Relaxed structures from a DFT study of the reaction Sn (adatom) + Ga (top layer) → Sn (top layer) + Ga (adatom) (an adatom's exchange into the top layer) on clean GaSb(110)

They can include metastable forms and reference structures, such as a clean host or a free molecule. Learned potentials proposed many of the starting structures, and made any amorphous part.

A slab (Ga30H12Sb30Sn), relaxed in r2SCAN+rVV10 with the first 24 atoms held:
73
Lattice="12.9505 0 0 0 12.2098 0 0 0 25" pbc="T T F"
H 2.158 3.586 6
H 6.475 3.586 6
H 10.792 3.586 6
H 2.158 9.691 6
H 6.475 9.691 6
H 10.792 9.691 6
H 0 0.906 6.123
H 4.317 0.906 6.123
H 8.634 0.906 6.123
H 0 7.011 6.123
H 4.317 7.011 6.123
H 8.634 7.011 6.123
Ga 0 0 7.404
Ga 4.317 0 7.404
Ga 8.634 0 7.404
Sb 2.158 4.579 7.404
Sb 6.475 4.579 7.404
Sb 10.792 4.579 7.404
Ga 0 6.105 7.404
Ga 4.317 6.105 7.404
Ga 8.634 6.105 7.404
Sb 2.158 10.684 7.404
Sb 6.475 10.684 7.404
Sb 10.792 10.684 7.404
Ga 2.143 2.969 9.518
Ga 6.49 2.969 9.518
Ga 10.792 2.98 9.525
Ga 2.158 9.066 9.504
Ga 6.476 9.066 9.504
Ga 10.792 9.089 9.53
Sb 8.643 1.447 9.578
Sb 12.941 1.447 9.578
Sb 4.317 1.466 9.561
Sb 4.317 7.543 9.563
Sb 8.644 7.543 9.589
Sb 12.94 7.543 9.589
Ga 4.317 5.946 11.64
Sb 2.136 4.456 11.713
Sb 6.498 4.456 11.713
Ga 8.65 5.99 11.718
Ga 12.934 5.99 11.718
Sb 2.159 10.62 11.659
Sb 6.474 10.62 11.659
Sb 10.792 10.611 11.726
Ga 0.005 12.145 11.73
Ga 8.628 12.144 11.731
Ga 4.317 12.162 11.702
Sb 10.792 4.419 11.756
Sb 4.317 1.589 13.819
Sb 4.316 7.456 13.752
Ga 2.219 9.024 13.756
Ga 6.413 9.024 13.756
Sb 0.073 1.438 13.933
Sb 8.561 1.438 13.933
Sb 0.011 7.549 13.859
Sb 8.622 7.549 13.859
Ga 10.791 9.063 13.893
Ga 10.792 2.918 14.009
Ga 2.167 3.148 14.056
Ga 6.467 3.147 14.056
Ga 4.317 11.788 15.43
Ga 0.031 5.566 15.589
Ga 8.602 5.565 15.589
Ga 8.676 11.592 15.584
Ga 12.909 11.591 15.583
Ga 4.316 6.286 16.116
Sb 2.282 10.315 16.116
Sb 6.352 10.315 16.117
Sb 10.792 4.287 16.295
Sb 10.792 10.232 16.33
Sb 2.275 4.483 16.358
Sb 6.358 4.484 16.357
Sn 4.32 8.548 17.734

A slab (Ga30H12Sb30Sn), relaxed in r2SCAN+rVV10 with the first 24 atoms held:
73
Lattice="12.9505 0 0 0 12.2098 0 0 0 25" pbc="T T F"
H 2.158 3.586 6
H 6.475 3.586 6
H 10.792 3.586 6
H 2.158 9.691 6
H 6.475 9.691 6
H 10.792 9.691 6
H 0 0.906 6.123
H 4.317 0.906 6.123
H 8.634 0.906 6.123
H 0 7.011 6.123
H 4.317 7.011 6.123
H 8.634 7.011 6.123
Ga 0 0 7.404
Ga 4.317 0 7.404
Ga 8.634 0 7.404
Sb 2.158 4.579 7.404
Sb 6.475 4.579 7.404
Sb 10.792 4.579 7.404
Ga 0 6.105 7.404
Ga 4.317 6.105 7.404
Ga 8.634 6.105 7.404
Sb 2.158 10.684 7.404
Sb 6.475 10.684 7.404
Sb 10.792 10.684 7.404
Ga 2.156 2.972 9.517
Ga 6.478 2.972 9.516
Ga 10.792 2.978 9.522
Ga 2.155 9.073 9.516
Ga 6.478 9.073 9.516
Ga 10.792 9.073 9.517
Sb 4.317 1.45 9.573
Sb 8.637 1.45 9.572
Sb 12.947 1.45 9.572
Sb 0 7.545 9.581
Sb 8.634 7.545 9.581
Sb 4.317 7.551 9.572
Sb 2.158 4.476 11.707
Sb 6.476 4.476 11.707
Sb 10.792 4.479 11.719
Ga -0.001 6.013 11.723
Ga 4.317 5.993 11.685
Ga 8.634 6.013 11.723
Sb 2.146 10.589 11.698
Sb 6.487 10.589 11.697
Sb 10.792 10.58 11.702
Ga 4.317 12.1 11.686
Ga 8.645 12.125 11.703
Ga 12.939 12.125 11.703
Sb 4.317 7.577 13.784
Sb 4.317 1.41 13.85
Sb 0.004 1.466 13.851
Sb 8.629 1.466 13.852
Ga 2.196 2.971 13.904
Ga 6.438 2.971 13.904
Ga 10.792 3.006 13.944
Sb 0.008 7.577 13.866
Sb 8.626 7.578 13.866
Ga 2.169 9.122 13.923
Ga 6.465 9.122 13.922
Ga 10.792 9.112 13.931
Ga 0.004 11.671 15.528
Ga 8.63 11.671 15.528
Ga 8.635 5.611 15.599
Ga 12.948 5.611 15.6
Ga 4.317 11.64 15.557
Ga 4.316 6.161 15.938
Sb 2.139 4.209 16.232
Sb 6.495 4.209 16.232
Sb 10.792 4.273 16.304
Sb 2.15 10.359 16.293
Sb 6.483 10.358 16.293
Sb 10.792 10.383 16.283
Sn 4.317 4.954 18.173

A slab (Ga30H12Sb30Sn), relaxed in r2SCAN+rVV10 with the first 24 atoms held:
73
Lattice="12.9505 0 0 0 12.2098 0 0 0 25" pbc="T T F"
H 2.158 3.586 6
H 6.475 3.586 6
H 10.792 3.586 6
H 2.158 9.691 6
H 6.475 9.691 6
H 10.792 9.691 6
H 0 0.906 6.123
H 4.317 0.906 6.123
H 8.634 0.906 6.123
H 0 7.011 6.123
H 4.317 7.011 6.123
H 8.634 7.011 6.123
Ga 0 0 7.404
Ga 4.317 0 7.404
Ga 8.634 0 7.404
Sb 2.158 4.579 7.404
Sb 6.475 4.579 7.404
Sb 10.792 4.579 7.404
Ga 0 6.105 7.404
Ga 4.317 6.105 7.404
Ga 8.634 6.105 7.404
Sb 2.158 10.684 7.404
Sb 6.475 10.684 7.404
Sb 10.792 10.684 7.404
Ga 2.16 2.957 9.5
Ga 6.485 2.974 9.526
Ga 10.784 2.971 9.524
Ga 2.16 9.069 9.5
Ga 6.485 9.079 9.52
Ga 10.782 9.079 9.519
Sb 4.328 1.449 9.574
Sb 8.634 1.439 9.583
Sb 12.943 1.449 9.575
Sb 8.633 7.538 9.586
Sb 4.327 7.553 9.575
Sb 12.943 7.556 9.572
Sb 2.159 10.624 11.648
Sb 10.789 4.449 11.735
Sb 2.159 4.492 11.655
Sb 6.481 4.452 11.737
Ga 4.34 5.991 11.687
Ga 8.637 5.989 11.718
Ga 12.927 5.991 11.681
Sb 6.492 10.582 11.717
Sb 10.778 10.581 11.719
Ga 4.343 12.122 11.706
Ga 12.925 12.123 11.707
Ga 8.636 12.152 11.751
Ga 2.159 3.015 13.839
Sb 0.006 7.502 13.827
Sb 4.308 7.505 13.83
Ga 2.155 9.046 13.755
Sb 0.001 1.459 13.869
Sb 4.318 1.46 13.866
Sb 8.636 1.513 13.916
Sb 8.633 7.544 13.863
Ga 6.455 9.063 13.912
Ga 10.81 9.06 13.913
Ga 6.454 3.061 14.035
Ga 10.814 3.061 14.036
Ga 4.386 11.624 15.503
Ga 12.888 11.623 15.507
Ga 8.635 11.658 15.52
Ga 8.639 5.601 15.627
Ga 0.068 5.831 15.901
Ga 4.251 5.828 15.899
Sb 2.162 10.316 16.121
Sb 2.158 4.165 16.203
Sb 6.502 10.317 16.283
Sb 10.768 10.321 16.283
Sb 6.427 4.377 16.371
Sb 10.848 4.372 16.378
Sn 2.159 7.244 17.114

A slab (Ga30H12Sb30Sn), relaxed in r2SCAN+rVV10 with the first 24 atoms held:
73
Lattice="12.9505 0 0 0 12.2098 0 0 0 25" pbc="T T F"
H 2.158 3.586 6
H 6.475 3.586 6
H 10.792 3.586 6
H 2.158 9.691 6
H 6.475 9.691 6
H 10.792 9.691 6
H 0 0.906 6.123
H 4.317 0.906 6.123
H 8.634 0.906 6.123
H 0 7.011 6.123
H 4.317 7.011 6.123
H 8.634 7.011 6.123
Ga 0 0 7.404
Ga 4.317 0 7.404
Ga 8.634 0 7.404
Sb 2.158 4.579 7.404
Sb 6.475 4.579 7.404
Sb 10.792 4.579 7.404
Ga 0 6.105 7.404
Ga 4.317 6.105 7.404
Ga 8.634 6.105 7.404
Sb 2.158 10.684 7.404
Sb 6.475 10.684 7.404
Sb 10.792 10.684 7.404
Ga 2.169 2.969 9.518
Ga 6.475 2.978 9.522
Ga 10.782 2.97 9.519
Ga 2.158 9.071 9.509
Ga 6.475 9.082 9.524
Ga 10.792 9.071 9.51
Sb 4.325 1.445 9.577
Sb 8.626 1.446 9.576
Sb 0 1.458 9.568
Sb 0 7.546 9.568
Sb 4.322 7.548 9.583
Sb 8.628 7.548 9.583
Sb 2.175 4.467 11.709
Sb 6.475 4.451 11.733
Sb 10.775 4.467 11.709
Ga 0 5.961 11.657
Ga 4.327 6.006 11.716
Ga 8.624 6.005 11.716
Sb 2.159 10.605 11.679
Sb 6.475 10.588 11.722
Sb 10.792 10.605 11.679
Ga 0 12.143 11.704
Ga 4.318 12.127 11.717
Ga 8.632 12.128 11.717
Sb 0 1.534 13.832
Sb -0.001 7.504 13.763
Ga 2.116 9.067 13.835
Ga 10.833 9.067 13.836
Sb 4.276 1.453 13.885
Sb 8.674 1.453 13.885
Sb 4.303 7.552 13.868
Sb 8.646 7.552 13.869
Ga 6.475 9.074 13.921
Ga 6.475 2.953 13.963
Ga 2.152 3.087 13.997
Ga 10.798 3.086 13.997
Ga 4.343 11.63 15.542
Ga 8.609 11.63 15.543
Ga 0 11.734 15.471
Ga 4.309 5.554 15.573
Ga 8.642 5.555 15.574
Sb 2.099 10.35 16.194
Sb 10.852 10.35 16.195
Sb 2.139 4.325 16.347
Sb 6.476 4.263 16.287
Sb 10.812 4.326 16.346
Sn 0 6.28 16.316
Sb 6.476 10.31 16.31
Ga 0.001 8.773 17.954
